Relaxed structures: Rh(111) on MoN-ended MoN(11−20) (δ-MoN structure)

The metal film is strained to fit the substrate, and the learned potential PET-MAD placed it. DFT then relaxed the substrate's upper half and the film's two nearest planes, with the rest of the film rigid.

The substrate's slab alone (48 Mo and 48 N atoms), relaxed in r2SCAN+rVV10:
96
Lattice="0 5.6299 0 -19.8265 0 0 0 0 27.9644" pbc="T T F"
N -17.503 1.477 5.5
N -7.59 1.477 5.5
N -12.237 4.293 5.5
N -2.324 4.293 5.5
Mo -17.33 0.028 6.699
Mo -12.353 0.037 6.731
Mo -7.416 0.028 6.699
Mo -2.439 0.037 6.731
N -13.862 1.352 6.703
N -3.948 1.352 6.703
Mo -12.409 2.845 6.699
Mo -2.496 2.845 6.699
Mo -17.388 2.851 6.731
Mo -7.475 2.851 6.731
N -15.878 4.165 6.704
N -5.965 4.165 6.704
N -10.904 1.43 6.777
N -0.991 1.43 6.777
N -18.835 4.245 6.776
N -8.922 4.245 6.776
Mo -19.787 0.001 8.04
Mo -9.874 0.001 8.04
Mo -14.703 2.734 7.994
Mo -4.79 2.734 7.994
Mo -9.953 2.817 8.04
Mo -0.04 2.817 8.04
Mo -15.037 5.549 7.994
Mo -5.123 5.549 7.994
N -16.553 1.51 8.051
N -6.64 1.51 8.051
N -13.186 4.325 8.051
N -3.273 4.325 8.051
Mo -12.46 2.806 9.38
Mo -2.546 2.806 9.38
Mo -17.28 5.621 9.38
Mo -7.367 5.621 9.38
N -19.001 1.361 9.497
N -14.044 1.361 9.498
N -9.088 1.361 9.497
N -4.131 1.361 9.498
N -15.696 4.176 9.498
N -10.739 4.176 9.497
N -5.782 4.176 9.498
N -0.826 4.176 9.497
Mo -17.416 2.806 9.615
Mo -7.503 2.806 9.615
Mo -12.324 5.621 9.615
Mo -2.41 5.621 9.615
Mo -14.822 0 10.92
N -16.525 1.337 10.913
N -6.612 1.338 10.914
N -11.569 1.513 10.901
N -1.655 1.512 10.899
Mo -19.738 2.81 10.887
Mo -14.916 2.814 10.92
Mo -9.825 2.812 10.887
Mo -5.004 2.814 10.919
N -13.215 4.154 10.913
N -3.301 4.152 10.913
N -18.172 4.327 10.899
N -8.259 4.328 10.9
Mo -10.003 5.627 10.887
Mo -4.91 5.629 10.921
Mo -0.088 5.625 10.887
N -18.972 1.406 12.345
N -13.992 1.374 12.337
N -9.058 1.398 12.343
N -4.078 1.379 12.335
Mo -17.37 2.808 12.313
Mo -7.46 2.808 12.313
N -15.748 4.192 12.336
N -10.769 4.214 12.345
N -5.836 4.191 12.336
N -0.854 4.223 12.346
Mo -12.369 5.622 12.314
Mo -2.457 5.624 12.313
Mo -12.393 2.797 12.539
Mo -2.479 2.8 12.536
Mo -17.349 5.614 12.535
Mo -7.432 5.614 12.54
Mo -15.006 0.057 13.545
Mo -5.082 0.052 13.543
Mo -9.979 2.784 13.544
Mo -0.09 2.773 13.549
Mo -14.737 2.874 13.543
Mo -4.827 2.865 13.544
Mo -19.738 5.586 13.549
Mo -9.843 5.601 13.545
N -11.44 1.38 13.696
N -1.528 1.373 13.696
N -16.395 1.452 13.684
N -6.482 1.455 13.682
N -18.299 4.188 13.695
N -8.386 4.194 13.698
N -13.344 4.267 13.683
N -3.432 4.268 13.683

The substrate's slab alone (48 Mo and 48 N atoms), relaxed in r2SCAN+rVV10:
96
Lattice="0 5.6299 0 -19.8265 0 0 0 0 27.9644" pbc="T T F"
N -17.503 1.477 5.5
N -7.59 1.477 5.5
N -12.237 4.293 5.5
N -2.324 4.293 5.5
Mo -17.33 0.028 6.699
Mo -12.353 0.037 6.731
Mo -7.416 0.028 6.699
Mo -2.439 0.037 6.731
N -13.862 1.352 6.703
N -3.948 1.352 6.703
Mo -12.409 2.845 6.699
Mo -2.496 2.845 6.699
Mo -17.388 2.851 6.731
Mo -7.475 2.851 6.731
N -15.878 4.165 6.704
N -5.965 4.165 6.704
N -10.904 1.43 6.777
N -0.991 1.43 6.777
N -18.835 4.245 6.776
N -8.922 4.245 6.776
Mo -19.787 0.001 8.04
Mo -9.874 0.001 8.04
Mo -14.703 2.734 7.994
Mo -4.79 2.734 7.994
Mo -9.953 2.817 8.04
Mo -0.04 2.817 8.04
Mo -15.037 5.549 7.994
Mo -5.123 5.549 7.994
N -16.553 1.51 8.051
N -6.64 1.51 8.051
N -13.186 4.325 8.051
N -3.273 4.325 8.051
Mo -12.46 2.806 9.38
Mo -2.546 2.806 9.38
Mo -17.28 5.621 9.38
Mo -7.367 5.621 9.38
N -19.001 1.361 9.497
N -14.044 1.361 9.498
N -9.088 1.361 9.497
N -4.131 1.361 9.498
N -15.696 4.176 9.498
N -10.739 4.176 9.497
N -5.782 4.176 9.498
N -0.826 4.176 9.497
Mo -17.416 2.806 9.615
Mo -7.503 2.806 9.615
Mo -12.324 5.621 9.615
Mo -2.41 5.621 9.615
Mo -14.903 0.021 10.922
Mo -10.005 0.043 10.878
Mo -4.99 0.021 10.922
Mo -0.092 0.043 10.878
N -16.529 1.375 10.907
N -6.616 1.375 10.907
N -11.575 1.542 10.905
N -1.662 1.542 10.905
Mo -14.837 2.836 10.922
Mo -4.924 2.836 10.922
Mo -19.734 2.857 10.878
Mo -9.821 2.857 10.878
N -13.211 4.19 10.907
N -3.297 4.19 10.907
N -18.164 4.356 10.905
N -8.251 4.356 10.905
Mo -12.354 0.016 12.327
Mo -2.44 0.016 12.327
N -18.977 1.332 12.337
N -9.064 1.332 12.337
N -13.99 1.37 12.326
N -4.076 1.37 12.326
Mo -17.386 2.832 12.328
Mo -7.473 2.832 12.328
N -10.762 4.147 12.337
N -0.849 4.147 12.337
N -15.75 4.185 12.326
N -5.837 4.185 12.326
Mo -17.313 0.002 12.539
Mo -7.399 0.002 12.539
Mo -12.427 2.817 12.539
Mo -2.514 2.817 12.539
Mo -15.002 0.071 13.541
Mo -10.074 0.098 13.528
Mo -5.089 0.071 13.541
Mo -0.161 0.098 13.528
Mo -19.665 2.912 13.529
Mo -14.738 2.886 13.541
Mo -9.752 2.912 13.529
Mo -4.824 2.886 13.541
N -16.406 1.493 13.673
N -11.453 1.488 13.708
N -6.493 1.493 13.673
N -1.54 1.488 13.708
N -18.287 4.304 13.708
N -13.333 4.308 13.673
N -8.373 4.304 13.708
N -3.42 4.308 13.673

The strained film alone (72 Rh atoms), relaxed in r2SCAN+rVV10:
72
Lattice="0 5.6299 0 -19.8265 0 0 0 0 27.9644" pbc="T T F"
Rh -15.086 0.035 16.039
Rh -10.68 0.348 16.039
Rh -6.275 0.661 16.039
Rh -1.869 0.973 16.039
Rh -17.289 1.286 16.039
Rh -12.883 1.599 16.039
Rh -8.477 1.912 16.039
Rh -4.072 2.225 16.039
Rh -19.492 2.537 16.039
Rh -15.086 2.85 16.039
Rh -10.68 3.163 16.039
Rh -6.275 3.476 16.039
Rh -1.869 3.788 16.039
Rh -17.289 4.101 16.039
Rh -12.883 4.414 16.039
Rh -8.477 4.727 16.039
Rh -4.072 5.04 16.039
Rh -19.492 5.352 16.039
Rh -13.548 0.187 18.2
Rh -9.142 0.5 18.2
Rh -4.736 0.813 18.2
Rh -0.33 1.126 18.2
Rh -15.751 1.439 18.2
Rh -11.345 1.751 18.2
Rh -6.939 2.064 18.2
Rh -2.533 2.377 18.2
Rh -17.954 2.69 18.2
Rh -13.548 3.002 18.2
Rh -9.142 3.315 18.2
Rh -4.736 3.628 18.2
Rh -0.33 3.941 18.2
Rh -15.751 4.253 18.2
Rh -11.345 4.566 18.2
Rh -6.939 4.879 18.2
Rh -2.533 5.192 18.2
Rh -17.954 5.505 18.2
Rh -16.419 0.024 20.347
Rh -12.013 0.337 20.347
Rh -7.607 0.65 20.347
Rh -3.201 0.962 20.347
Rh -18.622 1.275 20.347
Rh -14.216 1.588 20.347
Rh -9.81 1.901 20.347
Rh -5.404 2.213 20.347
Rh -0.998 2.526 20.347
Rh -16.419 2.839 20.347
Rh -12.013 3.152 20.347
Rh -7.607 3.465 20.347
Rh -3.201 3.777 20.347
Rh -18.622 4.09 20.347
Rh -14.216 4.403 20.347
Rh -9.81 4.716 20.347
Rh -5.404 5.028 20.347
Rh -0.998 5.341 20.347
Rh -14.95 0.128 22.534
Rh -10.544 0.441 22.534
Rh -6.138 0.754 22.534
Rh -1.732 1.067 22.534
Rh -17.153 1.379 22.534
Rh -12.747 1.692 22.534
Rh -8.341 2.005 22.534
Rh -3.935 2.318 22.534
Rh -19.356 2.631 22.534
Rh -14.95 2.943 22.534
Rh -10.544 3.256 22.534
Rh -6.138 3.569 22.534
Rh -1.732 3.882 22.534
Rh -17.153 4.194 22.534
Rh -12.747 4.507 22.534
Rh -8.341 4.82 22.534
Rh -3.935 5.133 22.534
Rh -19.356 5.445 22.534
